Relaxed structures from a DFT study of a free-standing 1.4 nm thick (111) film of Co (Fm-3m); 7 atomic layers

They can include metastable forms, forms that only their symmetry keeps from distorting, and reference structures, such as a clean host or a free molecule. Many lattices were held, and may come from another functional.

A film (7 Co atoms, net moment 11.5 μB), relaxed in PBEsol:
7
Lattice="2.4482 0 0 1.2241 2.1202 0 0 0 27" pbc="T T F"
Co 0 0 7.533
Co 2.448 1.413 9.474
Co 1.224 0.707 11.505
Co 0 0 13.5
Co 2.448 1.413 15.495
Co 1.224 0.707 17.526
Co 0 0 19.467
